Relaxed point defects in HoNiIn4 (Cmcm)

Each is one defect in a periodic cell, named by the atoms that it adds and removes. Nearby atoms may have rearranged, and its site needn't be the most stable one. Unless it was free, the lattice is the bulk crystal's, which may come from another functional.

One interstitial H atom (HHo4In16Ni4), relaxed in r2SCAN with the lattice free:
25
Lattice="-2.1788 8.0961 0.0001 -0.0035 -16.193 -7.3865 -0.007 -32.3863 -0.0005" pbc="T T T"
In -2.178 -35.409 -7.106
In -2.179 -19.248 -6.922
In -2.179 -25.416 -5.557
Ni -2.175 -11.802 -5.564
In -2.175 -9.223 -5.555
Ho -2.174 -6.088 -5.577
Ni -2.178 -27.995 -5.548
Ho -2.177 -22.281 -5.535
In -2.176 -3.055 -4.189
In -2.175 -19.216 -4.006
In -2.17 -16.192 -3.721
In -2.179 -0.017 -3.691
In -2.177 -29.378 -3.352
In -2.178 -13.171 -3.356
Ho -0.019 -34.418 -1.863
In -2.166 -23.189 -1.863
Ni -2.177 -20.633 -1.863
In -0.005 -15.058 -1.863
Ho -2.154 -10.11 -1.863
Ni -2.175 -4.357 -1.863
H -2.175 -2.824 -1.863
In -2.178 -13.171 -0.37
In -2.17 3.008 -0.373
In -2.17 -16.192 -0.004
In -2.179 -0.017 -0.035
